Relaxed point defects in Rb2BeP2Zn (Pmma)

Each is one defect in a periodic cell, named by the atoms that it adds and removes. Nearby atoms may have rearranged, and its site needn't be the most stable one. Unless it was free, the lattice is the bulk crystal's, which may come from another functional.

One P vacancy (Be8P15Rb16Zn8, charge +3), relaxed in r2SCAN:
47
Lattice="0 7.8409 -6.7938 0 -7.8409 -6.7938 -10.9497 0 0" pbc="T T T"
Be -2.739 0 -11.337
Rb -5.411 -1.946 -10.201
Rb -0.064 -1.936 -10.201
Rb -5.414 1.935 -10.201
Rb -0.067 1.946 -10.201
P -2.736 -3.911 -9.179
P -2.739 0 -9.185
P -2.742 3.911 -9.179
Be -8.212 -3.905 -9.035
Be -8.215 3.906 -9.034
Be -8.214 0.001 -8.259
P -8.21 -5.894 -8.135
P -8.217 5.895 -8.134
P -8.211 -2.001 -7.971
P -8.216 2.002 -7.971
Zn -2.739 -5.881 -7.93
Zn -2.737 -1.946 -7.932
Zn -2.74 1.946 -7.933
Zn -2.738 5.881 -7.929
Rb -5.289 -3.872 -6.821
Rb -0.188 -3.869 -6.822
Rb -5.289 3.869 -6.821
Rb -0.189 3.872 -6.821
Rb -5.301 -0.003 -6.712
Rb -0.176 0.003 -6.712
Zn -8.213 -5.355 -6.005
Zn -8.214 5.355 -6.003
P -2.741 -5.885 -5.572
P -2.738 -1.96 -5.563
Zn -8.212 -1.949 -5.623
Zn -8.214 1.949 -5.623
P -2.739 1.96 -5.564
P -2.736 5.885 -5.571
Be -2.741 -3.925 -4.529
Be -2.739 0 -4.519
Be -2.736 3.924 -4.529
P -8.212 -3.916 -4.357
P -8.214 0 -4.413
P -8.215 3.916 -4.357
Rb -5.386 -1.965 -3.41
Rb -0.093 -1.962 -3.411
Rb -5.384 1.962 -3.411
Rb -0.091 1.966 -3.41
P -2.739 -0.001 -2.377
Be -8.213 0 -2.323
Rb -5.383 -0.008 -0.053
Rb -0.094 0.008 -0.053

One P vacancy (Be8P15Rb16Zn8, charge +1), relaxed in r2SCAN:
47
Lattice="0 7.8409 -6.7938 0 -7.8409 -6.7938 -10.9497 0 0" pbc="T T T"
Be -2.739 0 -11.331
Rb -5.476 -1.91 -10.202
Rb -0.002 -1.898 -10.201
Rb -5.476 1.898 -10.202
Rb -0.001 1.91 -10.203
P -2.74 -3.913 -9.185
P -2.739 -0.001 -9.174
P -2.738 3.915 -9.186
Be -8.214 -3.934 -9.098
Be -8.215 3.93 -9.096
Be -8.213 0 -8.462
P -8.212 -5.895 -8.074
P -8.215 5.895 -8.081
P -8.213 -1.994 -7.989
P -8.215 1.993 -7.985
Zn -2.739 -5.872 -7.935
Zn -2.738 -1.967 -7.925
Zn -2.738 1.967 -7.927
Zn -2.737 5.872 -7.935
Rb -5.465 -3.954 -6.794
Rb -0.013 -3.954 -6.796
Rb -5.464 3.954 -6.796
Rb -0.013 3.955 -6.795
Rb -5.376 -0.003 -6.725
Rb -0.102 0.002 -6.725
Zn -8.215 -6.142 -5.711
Zn -8.212 6.14 -5.719
P -2.741 -5.885 -5.576
Zn -8.213 -2.01 -5.61
P -2.737 -1.968 -5.571
Zn -8.212 2.01 -5.607
P -2.741 1.968 -5.573
P -2.737 5.885 -5.575
Be -2.739 -3.929 -4.541
Be -2.739 0.001 -4.531
Be -2.74 3.928 -4.541
P -8.212 -4.062 -4.444
P -8.214 -0.002 -4.441
P -8.215 4.066 -4.445
Rb -5.456 -1.986 -3.424
Rb -0.021 -1.979 -3.423
Rb -5.456 1.978 -3.423
Rb -0.022 1.985 -3.424
P -2.739 0 -2.392
Be -8.213 0.002 -2.312
Rb -5.394 -0.009 -0.112
Rb -0.082 0.009 -0.112

One P vacancy (Be8P15Rb16Zn8, charge +2, atomic moments summing to 0.4 μB), loosely relaxed in r2SCAN:
47
Lattice="0 7.8409 -6.7938 0 -7.8409 -6.7938 -10.9497 0 0" pbc="T T T"
Be -2.739 0 -11.333
Rb -5.463 -1.927 -10.21
Rb -0.015 -1.915 -10.209
Rb -5.463 1.915 -10.209
Rb -0.015 1.927 -10.21
P -2.738 -3.913 -9.181
P -2.739 -0.001 -9.18
P -2.739 3.914 -9.181
Be -8.213 -3.916 -9.059
Be -8.214 3.916 -9.059
Be -8.214 0 -8.412
P -8.211 -5.888 -8.105
P -8.216 5.888 -8.106
P -8.211 -1.996 -7.979
P -8.217 1.996 -7.978
Zn -2.739 -5.88 -7.928
Zn -2.738 -1.955 -7.931
Zn -2.739 1.954 -7.933
Zn -2.738 5.88 -7.928
Rb -5.377 -3.899 -6.812
Rb -0.099 -3.897 -6.813
Rb -5.378 3.897 -6.813
Rb -0.1 3.899 -6.812
Rb -5.353 -0.003 -6.725
Rb -0.124 0.003 -6.724
Zn -8.212 -5.667 -5.863
Zn -8.215 5.668 -5.864
P -2.741 -5.886 -5.572
Zn -8.213 -1.961 -5.623
P -2.738 -1.963 -5.567
Zn -8.214 1.961 -5.622
P -2.739 1.964 -5.569
P -2.737 5.886 -5.572
Be -2.74 -3.929 -4.533
Be -2.739 0.001 -4.525
Be -2.738 3.928 -4.534
P -8.211 -3.957 -4.394
P -8.214 -0.001 -4.414
P -8.216 3.958 -4.394
Rb -5.423 -1.971 -3.413
Rb -0.056 -1.966 -3.414
Rb -5.422 1.966 -3.414
Rb -0.054 1.97 -3.413
P -2.738 0 -2.382
Be -8.214 0 -2.306
Rb -5.433 -0.008 -0.056
Rb -0.043 0.008 -0.055

One Be vacancy (Be7P16Rb16Zn8, charge -2), loosely relaxed in r2SCAN:
47
Lattice="0 7.8409 -6.7938 0 -7.8409 -6.7938 -10.9497 0 0" pbc="T T T"
P -8.205 0 -11.356
Be -2.739 -0.001 -11.303
Rb -10.775 -1.859 -10.112
Rb -5.647 -1.852 -10.105
Rb -10.774 1.846 -10.112
Rb -5.65 1.861 -10.107
P -2.739 -3.909 -9.168
P -2.737 -0.001 -9.164
P -2.737 3.908 -9.168
Be -8.212 -3.98 -8.993
Be -8.217 3.979 -8.994
P -8.218 -5.933 -8.09
P -8.217 5.931 -8.087
Zn -2.738 -5.874 -7.914
P -8.213 -2.174 -7.909
Zn -2.739 -1.946 -7.913
Zn -2.737 1.944 -7.914
P -8.223 2.171 -7.912
Zn -2.738 5.873 -7.913
Rb -10.686 -0.005 -6.96
Rb -5.748 0.002 -6.967
Rb -10.931 -3.98 -6.762
Rb -5.498 -3.975 -6.765
Rb -10.93 3.975 -6.762
Rb -5.499 3.976 -6.764
Zn -8.216 -5.913 -5.749
Zn -8.209 5.912 -5.747
Zn -8.214 -2.066 -5.625
P -2.742 -1.961 -5.567
P -2.739 1.96 -5.568
Zn -8.215 2.065 -5.628
P -2.741 -5.891 -5.547
P -2.737 5.89 -5.547
Be -2.74 -3.933 -4.52
P -8.213 0.001 -4.456
Be -2.74 0 -4.55
Be -2.739 3.932 -4.52
P -8.215 -3.98 -4.364
P -8.203 3.976 -4.364
Rb -10.932 -1.978 -3.437
Rb -5.498 -1.974 -3.432
Rb -10.931 1.975 -3.435
Rb -5.497 1.975 -3.434
P -2.737 -0.001 -2.38
Be -8.215 -0.002 -2.32
Rb -10.935 -0.002 -0.026
Rb -5.491 0.002 -0.03

One Be vacancy (Be7P16Rb16Zn8, charge -1, atomic moments summing to 0.5 μB), relaxed in r2SCAN:
47
Lattice="0 7.8409 -6.7938 0 -7.8409 -6.7938 -10.9497 0 0" pbc="T T T"
P -8.213 -0.001 -11.364
Be -2.739 0 -11.31
Rb -10.841 -1.9 -10.129
Rb -5.587 -1.891 -10.13
Rb -10.839 1.889 -10.131
Rb -5.587 1.899 -10.129
P -2.74 -3.912 -9.167
P -2.738 -0.001 -9.169
P -2.738 3.911 -9.167
Be -8.212 -4.002 -8.969
Be -8.216 4.001 -8.969
P -8.214 -5.95 -8.051
P -8.214 5.949 -8.051
P -8.211 -2.181 -7.954
P -8.217 2.18 -7.954
Zn -2.739 -5.878 -7.915
Zn -2.739 -1.946 -7.914
Zn -2.739 1.944 -7.915
Zn -2.738 5.876 -7.914
Rb -10.738 -0.004 -6.972
Rb -5.69 0.002 -6.973
Rb -5.464 -3.963 -6.774
Rb -0.014 -3.963 -6.773
Rb -5.464 3.961 -6.774
Rb -0.014 3.961 -6.774
Zn -8.214 -5.862 -5.696
Zn -8.213 5.861 -5.696
Zn -8.213 -2.023 -5.644
P -2.74 -1.959 -5.569
Zn -8.214 2.022 -5.644
P -2.738 1.958 -5.57
P -2.741 -5.886 -5.55
P -2.737 5.885 -5.549
Be -2.739 -0.001 -4.551
Be -2.739 -3.928 -4.52
P -8.214 -0.001 -4.454
Be -2.739 3.926 -4.52
P -8.217 -3.933 -4.379
P -8.21 3.932 -4.379
Rb -5.476 -1.964 -3.422
Rb -0.002 -1.964 -3.424
Rb -5.475 1.962 -3.423
Rb -0.002 1.963 -3.422
P -2.739 -0.001 -2.382
Be -8.214 -0.001 -2.29
Rb -5.464 0 -0.018
Rb -0.013 -0.001 -0.018

One Zn vacancy (Be8P16Rb16Zn7, charge -2), relaxed in r2SCAN:
47
Lattice="0 7.8409 -6.7938 0 -7.8409 -6.7938 -10.9497 0 0" pbc="T T T"
Be -2.741 0.002 -11.319
P -8.216 -0.002 -11.136
Rb -10.81 1.953 -10.255
Rb -5.621 1.958 -10.26
Rb -10.923 -1.99 -10.163
Rb -5.51 -1.989 -10.167
Be -8.216 -3.995 -9.159
P -2.742 -3.931 -9.159
P -2.745 -0.014 -9.168
P -2.739 3.924 -9.163
Be -8.215 4.012 -9.055
Be -8.215 -0.095 -9.049
P -8.209 -5.884 -8.161
P -8.217 -2.036 -8.004
P -8.213 1.961 -8.027
P -8.207 5.946 -7.999
Zn -2.74 -5.882 -7.89
Zn -2.742 -1.986 -7.898
Zn -2.741 1.952 -7.937
Zn -2.74 5.903 -7.903
Rb -10.92 -0.042 -6.824
Rb -5.508 -0.037 -6.821
Rb -10.921 3.952 -6.823
Rb -5.508 3.955 -6.821
Rb -10.715 -7.679 -6.706
Rb -5.713 -7.671 -6.698
Rb -10.712 -4.101 -6.702
Rb -5.712 -4.084 -6.702
Zn -8.214 1.957 -5.707
Zn -8.213 -2.016 -5.624
P -2.737 -1.971 -5.552
P -2.738 1.959 -5.574
Zn -8.213 5.936 -5.617
P -2.741 5.884 -5.556
P -2.738 -5.883 -5.55
Be -2.737 -3.929 -4.521
P -8.215 -0.006 -4.491
Be -2.738 -0.003 -4.524
P -8.223 3.921 -4.495
Be -2.74 3.92 -4.523
P -8.218 -3.92 -4.35
Rb -10.92 -1.937 -3.369
Rb -5.507 -1.935 -3.376
Rb -10.936 1.954 -3.43
Rb -5.492 1.96 -3.439
P -2.739 0.009 -2.368
Be -8.211 0.065 -2.361

One Zn vacancy (Be8P16Rb16Zn7, charge -1, atomic moments summing to 0.5 μB), relaxed in r2SCAN:
47
Lattice="0 7.8409 -6.7938 0 -7.8409 -6.7938 -10.9497 0 0" pbc="T T T"
Be -2.74 0.001 -11.319
P -8.216 0.003 -11.167
Rb -10.846 1.955 -10.256
Rb -5.584 1.958 -10.257
Rb -10.948 -1.974 -10.171
Rb -5.484 -1.973 -10.173
P -2.742 -3.932 -9.163
P -2.741 -0.012 -9.169
P -2.738 3.92 -9.166
Be -8.215 -3.913 -9.095
Be -8.216 -0.046 -9.053
Be -8.213 3.959 -9.055
P -8.214 -5.884 -8.238
P -8.218 -1.977 -8
P -8.215 1.957 -8.016
P -8.211 5.89 -8.002
Zn -2.739 -5.88 -7.893
Zn -2.741 -1.984 -7.905
Zn -2.74 1.952 -7.937
Zn -2.739 5.897 -7.91
Rb -10.942 -0.028 -6.816
Rb -5.488 -0.028 -6.815
Rb -10.941 3.942 -6.815
Rb -5.487 3.941 -6.816
Rb -10.8 -7.721 -6.725
Rb -5.633 -7.709 -6.724
Rb -10.795 -4.059 -6.724
Rb -5.63 -4.049 -6.725
Zn -8.214 1.962 -5.686
P -2.74 -5.884 -5.55
Zn -8.214 -2.01 -5.601
P -2.738 -1.973 -5.559
P -2.74 1.958 -5.573
Zn -8.214 5.934 -5.602
P -2.741 5.886 -5.563
Be -2.738 -3.929 -4.522
Be -2.738 -0.007 -4.527
Be -2.741 3.922 -4.527
P -8.214 -3.924 -4.376
P -8.214 0.011 -4.445
P -8.215 3.912 -4.446
Rb -10.946 -1.954 -3.379
Rb -5.481 -1.952 -3.378
Rb -5.453 1.956 -3.444
Rb -0.025 1.957 -3.444
P -2.737 0.009 -2.369
Be -8.213 -0.014 -2.3

One interstitial P atom (Be8P17Rb16Zn8, charge +1), relaxed in r2SCAN:
49
Lattice="0 7.8409 -6.7938 0 -7.8409 -6.7938 -10.9497 0 0" pbc="T T T"
Be -2.775 0.036 -11.355
P -8.046 0.059 -11.167
Rb -0.376 2.392 -10.461
Rb -5.35 -2.066 -10.251
Rb -0.061 -1.862 -10.184
Rb -5.493 1.993 -10.175
P -9.053 0.872 -9.271
P -2.688 -3.891 -9.203
Be -8.168 -0.891 -9.151
P -2.773 0.043 -9.205
P -2.918 3.981 -9.191
Be -8.165 -4.15 -9.064
Be -8.222 4.109 -9.021
P -8.232 -5.996 -8.03
Zn -2.752 -5.857 -7.969
Zn -2.75 -1.923 -7.95
P -8.036 2.284 -7.955
P -8.231 5.973 -7.983
P -7.941 -2.405 -7.918
Zn -2.799 1.998 -7.95
Zn -2.77 5.922 -7.941
Rb -0.044 -3.895 -6.881
Rb -5.51 -0.009 -6.868
Rb -0.067 3.904 -6.865
Rb -0.046 -7.794 -6.759
Rb -5.383 -3.999 -6.775
Rb -0.036 -0.007 -6.819
Rb -5.407 4.006 -6.738
Zn -8.209 -5.798 -5.715
Zn -8.255 5.804 -5.653
P -2.863 -5.855 -5.625
Zn -8.211 -2.017 -5.629
P -2.767 -1.922 -5.598
Zn -8.219 1.936 -5.636
P -2.745 1.987 -5.598
P -2.693 5.913 -5.593
Be -2.869 -3.855 -4.568
Be -2.759 0.035 -4.563
Be -2.698 3.942 -4.559
P -8.32 -3.915 -4.366
P -8.251 -0.029 -4.449
P -8.276 3.885 -4.402
Rb -5.503 -1.902 -3.429
Rb -0.068 -1.884 -3.392
Rb -5.451 1.959 -3.419
Rb -0.036 1.953 -3.419
P -2.754 0.027 -2.409
Be -8.246 -0.018 -2.279
Rb -5.452 -0.009 -0.032

One interstitial P atom (Be8P17Rb16Zn8, charge +3), relaxed in r2SCAN:
49
Lattice="0 7.8409 -6.7938 0 -7.8409 -6.7938 -10.9497 0 0" pbc="T T T"
Be -2.854 -0.046 -11.342
P -8.03 0.031 -11.142
Rb -5.389 -2.079 -10.216
Rb -0.065 -1.885 -10.17
Rb -0.747 1.949 -10.188
P -8.799 1.965 -10.162
Rb -5.324 1.951 -10.223
P -2.683 -3.921 -9.172
P -2.919 -0.045 -9.15
Be -8.214 -3.933 -9.061
P -2.921 3.95 -9.147
Be -8.038 -0.141 -8.978
Be -8.032 4.063 -8.979
P -8.18 -5.882 -8.101
P -7.982 1.96 -8.077
Zn -2.745 -5.89 -7.956
P -8.195 -2.025 -8.021
P -8.195 5.945 -8.021
Zn -2.739 -1.983 -7.907
Zn -2.873 1.952 -7.873
Zn -2.743 5.894 -7.914
Rb -5.362 -3.872 -6.877
Rb -0.107 0.026 -6.853
Rb -0.109 3.897 -6.858
Rb -0.089 -7.803 -6.773
Rb -0.088 -3.958 -6.768
Rb -5.369 -0.045 -6.702
Rb -5.366 3.952 -6.7
Zn -8.021 -5.883 -5.855
Zn -8.248 -1.895 -5.745
Zn -8.253 5.805 -5.745
P -2.894 -5.884 -5.628
P -2.712 -1.959 -5.56
P -2.71 5.869 -5.564
Zn -8.259 1.963 -5.53
P -2.724 1.959 -5.548
Be -2.857 -3.885 -4.544
Be -2.701 -0.004 -4.524
Be -2.7 3.919 -4.517
P -8.257 -0.037 -4.419
P -8.263 3.955 -4.413
P -8.01 -3.955 -4.349
Rb -0.064 -2.038 -3.378
Rb -5.387 -1.85 -3.419
Rb -5.383 1.956 -3.402
Rb -0.074 1.957 -3.379
P -2.686 -0.01 -2.386
Be -8.212 0.011 -2.271
Rb -5.364 -0.059 -0.079

One interstitial P atom (Be8P17Rb16Zn8, charge -1), loosely relaxed in r2SCAN:
49
Lattice="0 7.8409 -6.7938 0 -7.8409 -6.7938 -10.9497 0 0" pbc="T T T"
Rb -5.448 -0.003 -13.459
Rb -0.111 0.002 -13.457
P -8.255 0 -11.266
Be -2.778 -0.001 -11.156
Rb -10.886 -2.23 -10.384
Rb -5.627 -2.225 -10.388
Rb -10.881 2.227 -10.39
Rb -5.62 2.224 -10.38
P -2.78 -3.918 -9.202
P -3.857 0 -9.175
P -1.691 0 -9.17
P -2.769 3.918 -9.201
Be -8.255 -3.94 -9.098
Be -8.251 0.001 -9.119
Be -8.255 3.94 -9.098
P -8.251 -1.968 -8.079
P -8.253 1.969 -8.078
P -8.251 -5.879 -8.048
Zn -2.778 -1.876 -7.988
Zn -2.776 1.876 -7.987
P -8.252 5.879 -8.049
Zn -2.776 -5.856 -7.898
Zn -2.776 5.856 -7.9
Rb -5.459 -3.812 -6.89
Rb -0.1 -3.797 -6.886
Rb -5.456 3.797 -6.886
Rb -0.098 3.81 -6.892
Rb -10.874 0.004 -6.585
Rb -5.631 -0.004 -6.585
Zn -8.251 -5.864 -5.715
Zn -8.252 -1.947 -5.722
Zn -8.253 1.947 -5.721
Zn -8.251 5.864 -5.716
P -2.776 -5.844 -5.553
P -2.784 -1.923 -5.582
P -2.774 1.919 -5.579
P -2.783 5.843 -5.555
Be -2.778 -3.877 -4.558
Be -2.78 3.876 -4.558
P -8.251 -3.872 -4.475
Be -2.778 -0.002 -4.524
P -8.254 3.872 -4.475
P -8.25 0 -4.417
Rb -5.5 -1.926 -3.377
Rb -0.055 -1.927 -3.388
Rb -5.5 1.929 -3.387
Rb -0.055 1.923 -3.378
P -2.776 0.001 -2.358
Be -8.253 0 -2.272

One interstitial P atom (Be8P17Rb16Zn8, charge -3), loosely relaxed in r2SCAN:
49
Lattice="0 7.8409 -6.7938 0 -7.8409 -6.7938 -10.9497 0 0" pbc="T T T"
Rb -0.03 0 -13.548
P -4.178 -0.172 -12.812
Be -2.669 -0.057 -11.34
P -8.352 0.009 -11.215
Rb -5.322 1.799 -10.461
Rb -5.352 -1.877 -10.343
Rb -10.91 1.937 -9.987
Rb -10.889 -1.932 -9.935
Be -8.198 -3.895 -9.105
Be -8.142 0.014 -9.096
P -2.718 -0.009 -9.097
Be -8.184 3.918 -9.108
P -2.875 -4.008 -9.039
P -2.879 4.008 -9.039
P -8.461 -5.824 -8.093
P -8.058 1.973 -8.053
P -8.417 5.863 -8.097
P -8.05 -1.95 -8.045
Zn -2.809 -1.989 -7.888
Zn -2.813 1.987 -7.903
Zn -2.802 -6.061 -7.642
Zn -2.856 6.083 -7.606
Rb -0.031 -3.816 -6.856
Rb -0.006 3.817 -6.899
Rb -5.419 0.017 -6.807
Rb -5.386 -4.117 -6.722
Rb -0.04 0.003 -6.732
Rb -5.389 4.14 -6.728
Zn -8.277 -5.913 -5.722
Zn -8.164 -1.981 -5.698
Zn -8.173 1.995 -5.7
Zn -8.259 5.929 -5.723
P -2.769 -1.942 -5.532
P -2.749 1.939 -5.549
P -2.168 -5.698 -5.37
P -2.051 5.652 -5.356
P -8.175 -3.942 -4.463
P -8.245 0.008 -4.471
Be -2.695 0.008 -4.499
P -8.18 3.96 -4.459
Be -2.607 -3.873 -4.412
Be -2.568 3.864 -4.418
Rb -5.372 2.206 -3.631
Rb -5.384 -2.166 -3.523
Rb -0.107 -2.101 -3.404
Rb -0.094 2.11 -3.446
Be -8.517 0.005 -2.374
P -2.487 0.005 -2.407
Rb -5.93 0.105 -1.366

One interstitial P atom (Be8P17Rb16Zn8, charge +2, atomic moments summing to 0.5 μB), relaxed in r2SCAN:
49
Lattice="0 7.8409 -6.7938 0 -7.8409 -6.7938 -10.9497 0 0" pbc="T T T"
Be -2.852 -0.043 -11.337
P -8.033 0.001 -11.195
Rb -5.417 -2.07 -10.21
Rb -0.039 -1.88 -10.175
P -8.712 1.967 -10.166
Rb -5.377 1.951 -10.201
Rb -0.697 1.951 -10.187
P -2.683 -3.925 -9.172
Be -8.219 -3.92 -9.082
P -2.913 -0.036 -9.15
P -2.912 3.942 -9.149
Be -8.063 -0.123 -8.989
Be -8.056 4.044 -8.985
P -8.176 -5.881 -8.123
P -8.196 -2.018 -8.023
P -8.014 1.96 -7.977
P -8.194 5.937 -8.021
Zn -2.742 -5.89 -7.945
Zn -2.742 -1.98 -7.911
Zn -2.873 1.953 -7.87
Zn -2.744 5.889 -7.915
Rb -5.397 -3.879 -6.872
Rb -0.062 3.887 -6.852
Rb -0.052 -7.806 -6.767
Rb -0.051 -3.954 -6.763
Rb -0.06 0.033 -6.848
Rb -5.408 -0.043 -6.71
Rb -5.406 3.953 -6.708
Zn -8.071 -5.878 -5.869
Zn -8.24 -1.912 -5.723
Zn -8.239 5.822 -5.721
P -2.889 -5.885 -5.613
P -2.71 -1.959 -5.564
P -2.712 5.871 -5.567
Zn -8.247 1.956 -5.543
P -2.722 1.958 -5.545
Be -2.852 -3.887 -4.541
Be -2.698 -0.007 -4.523
Be -2.699 3.921 -4.519
P -8.013 -3.92 -4.398
P -8.275 -0.041 -4.406
P -8.275 3.953 -4.405
Rb -0.036 -2.048 -3.382
Rb -5.412 -1.855 -3.415
Rb -5.411 1.956 -3.412
Rb -0.047 1.958 -3.389
P -2.681 -0.008 -2.383
Be -8.214 -0.002 -2.288
Rb -5.402 -0.053 -0.074

One interstitial Be atom (Be9P16Rb16Zn8, charge +2), loosely relaxed in r2SCAN:
49
Lattice="0 7.8409 -6.7938 0 -7.8409 -6.7938 -10.9497 0 0" pbc="T T T"
Be -2.75 -0.021 -11.332
P -8.228 0.046 -11.172
Rb -5.444 -1.973 -10.193
Rb -0.059 -1.967 -10.189
Rb -5.228 1.946 -10.195
Be -8.228 1.959 -10.177
Rb -0.279 1.965 -10.193
P -2.75 -3.916 -9.165
P -2.747 -0.022 -9.162
P -2.757 3.937 -9.158
Be -8.227 -3.928 -9.072
Be -8.227 -0.065 -9.013
Be -8.227 3.98 -9.011
P -8.229 -5.884 -8.07
P -8.226 -1.993 -8.031
P -8.225 1.957 -8.047
P -8.226 5.906 -8.024
Zn -2.751 -5.889 -7.942
Zn -2.746 -1.972 -7.902
Zn -2.752 1.958 -7.898
Zn -2.752 5.889 -7.907
Rb -5.432 -3.923 -6.817
Rb -0.07 -3.919 -6.816
Rb -5.423 -0.007 -6.785
Rb -0.079 -0.002 -6.788
Rb -5.425 3.916 -6.784
Rb -0.079 3.921 -6.787
Zn -8.226 -5.879 -5.795
Zn -8.22 -1.926 -5.722
Zn -8.218 5.841 -5.713
P -2.749 -5.883 -5.596
P -2.751 -1.963 -5.552
Zn -8.225 1.955 -5.579
P -2.75 1.961 -5.562
P -2.749 5.871 -5.555
Be -2.754 -3.909 -4.533
Be -2.752 0 -4.527
Be -2.75 3.915 -4.516
P -8.228 -3.967 -4.377
P -8.226 -0.033 -4.425
P -8.227 3.944 -4.425
Rb -5.447 -1.957 -3.4
Rb -0.06 -1.952 -3.395
Rb -5.44 1.954 -3.395
Rb -0.065 1.957 -3.389
P -2.752 -0.013 -2.382
Be -8.228 -0.002 -2.277
Rb -5.433 -0.011 -0.021
Rb -0.07 -0.002 -0.022

One interstitial Zn atom (Be8P16Rb16Zn9, charge +2), loosely relaxed in r2SCAN:
49
Lattice="0 7.8409 -6.7938 0 -7.8409 -6.7938 -10.9497 0 0" pbc="T T T"
Be -2.764 -0.028 -11.326
P -8.189 -0.067 -11.221
Rb -5.434 -1.998 -10.192
Rb -0.058 -1.967 -10.194
Rb -5.244 1.949 -10.2
Zn -8.336 1.956 -10.183
Rb -0.356 1.969 -10.201
P -2.741 -3.929 -9.171
P -2.767 -0.017 -9.152
P -2.782 3.934 -9.158
Be -8.227 -3.926 -9.066
Be -8.199 -0.125 -9.008
Be -8.201 4.04 -9.015
P -8.224 -5.886 -8.1
P -8.225 -2.007 -8.025
P -8.23 5.918 -8.023
Zn -2.751 -5.889 -7.933
Zn -2.75 -1.981 -7.912
P -8.189 1.956 -7.938
Zn -2.77 1.963 -7.881
Zn -2.753 5.889 -7.913
Rb -5.43 -3.908 -6.822
Rb -0.07 -3.916 -6.806
Rb -5.42 -0.013 -6.769
Rb -0.078 0.007 -6.791
Rb -5.424 3.922 -6.768
Rb -0.078 3.913 -6.79
Zn -8.193 -5.892 -5.845
Zn -8.236 -1.867 -5.74
Zn -8.239 5.787 -5.735
P -2.775 -5.885 -5.589
P -2.748 -1.961 -5.564
P -2.745 5.877 -5.564
Zn -8.241 1.961 -5.539
P -2.75 1.958 -5.546
Be -2.772 -3.898 -4.538
Be -2.745 -0.007 -4.523
Be -2.744 3.922 -4.522
P -8.198 -3.864 -4.433
P -8.229 -0.017 -4.409
P -8.231 3.936 -4.407
Rb -0.062 -1.952 -3.399
Rb -5.44 -1.933 -3.399
Rb -5.432 1.955 -3.39
Rb -0.07 1.96 -3.391
P -2.742 -0.005 -2.379
Be -8.228 -0.004 -2.274
Rb -5.427 -0.026 -0.03
Rb -0.071 -0.005 -0.01

One interstitial Zn atom (Be8P16Rb16Zn9, charge +1, atomic moments summing to 0.4 μB), loosely relaxed in r2SCAN:
49
Lattice="0 7.8409 -6.7938 0 -7.8409 -6.7938 -10.9497 0 0" pbc="T T T"
Be -2.767 -0.027 -11.33
P -8.184 -0.056 -11.215
Rb -5.451 -1.989 -10.193
Rb -0.041 -1.959 -10.196
Rb -5.26 1.949 -10.198
Rb -0.363 1.972 -10.216
Zn -8.358 1.957 -10.148
P -2.741 -3.923 -9.173
P -2.766 -0.019 -9.161
P -2.783 3.933 -9.161
Be -8.231 -3.924 -9.069
Be -8.198 -0.114 -9.011
Be -8.198 4.031 -9.018
P -8.223 -5.884 -8.09
P -8.231 -2.003 -8.02
P -8.235 5.915 -8.016
Zn -2.754 -5.891 -7.939
Zn -2.748 -1.977 -7.908
P -8.151 1.959 -7.905
Zn -2.773 1.959 -7.884
Zn -2.752 5.887 -7.91
Rb -5.443 -3.913 -6.832
Rb -0.059 -3.918 -6.816
Rb -5.439 -0.019 -6.775
Rb -0.055 0.008 -6.8
Rb -5.442 3.928 -6.771
Rb -0.053 3.911 -6.801
Zn -8.199 -5.891 -5.836
Zn -8.228 -1.877 -5.736
Zn -8.234 5.799 -5.73
P -2.781 -5.884 -5.596
P -2.749 -1.96 -5.562
P -2.747 1.96 -5.554
P -2.743 5.873 -5.562
Zn -8.217 1.957 -5.536
Be -2.776 -3.899 -4.536
Be -2.745 -0.003 -4.524
Be -2.743 3.919 -4.519
P -8.189 -3.872 -4.43
P -8.239 -0.024 -4.393
P -8.236 3.939 -4.396
Rb -0.047 -1.962 -3.4
Rb -5.458 -1.941 -3.402
Rb -5.447 1.954 -3.402
Rb -0.055 1.96 -3.395
P -2.744 -0.01 -2.385
Be -8.232 -0.005 -2.273
Rb -5.441 -0.022 -0.04
Rb -0.058 -0.003 -0.023

P in place of one Rb atom (Be8P17Rb15Zn8, charge +2), relaxed in r2SCAN:
48
Lattice="0 7.8409 -6.7938 0 -7.8409 -6.7938 -10.9497 0 0" pbc="T T T"
Rb -10.787 0.056 -13.423
Be -2.815 -0.125 -11.398
P -8.059 -0.01 -11.224
Rb -5.522 -2.002 -10.15
Rb -10.816 -1.838 -10.231
Rb -5.551 1.969 -10.169
P -1.561 1.964 -10.229
P -2.676 0.097 -9.272
P -2.668 3.813 -9.276
P -2.66 -3.884 -9.168
Be -8.214 -3.922 -9.051
Be -8.173 0.021 -9.088
Be -8.179 3.9 -9.077
P -8.206 -5.887 -8.018
Zn -2.587 -5.884 -8.05
P -8.206 -1.957 -8.025
P -8.129 1.957 -8.034
P -8.211 5.881 -8.025
Zn -2.588 -1.998 -7.871
Zn -2.588 5.921 -7.862
Zn -2.856 1.951 -7.768
Rb -10.805 0.075 -6.923
Rb -10.811 3.835 -6.921
Rb -5.546 -3.924 -6.843
Rb -5.568 -0.035 -6.771
Rb -5.56 3.963 -6.781
Rb -10.791 -3.986 -6.637
Zn -8.17 -1.968 -5.671
Zn -8.166 1.967 -5.685
Zn -8.162 5.873 -5.672
Zn -8.161 -5.882 -5.63
P -2.732 -1.898 -5.583
P -2.728 5.822 -5.579
P -2.743 1.959 -5.504
P -2.695 -5.881 -5.427
Be -2.812 -3.795 -4.609
Be -2.696 0.009 -4.533
Be -2.695 3.909 -4.533
P -8.072 -3.917 -4.419
P -8.195 0.002 -4.431
P -8.186 3.917 -4.414
Rb -10.822 -2.087 -3.436
Rb -5.526 -1.914 -3.355
Rb -10.826 1.959 -3.439
Rb -5.527 1.962 -3.385
P -2.656 -0.043 -2.372
Be -8.218 -0.003 -2.272
Rb -5.547 0.01 -0.048
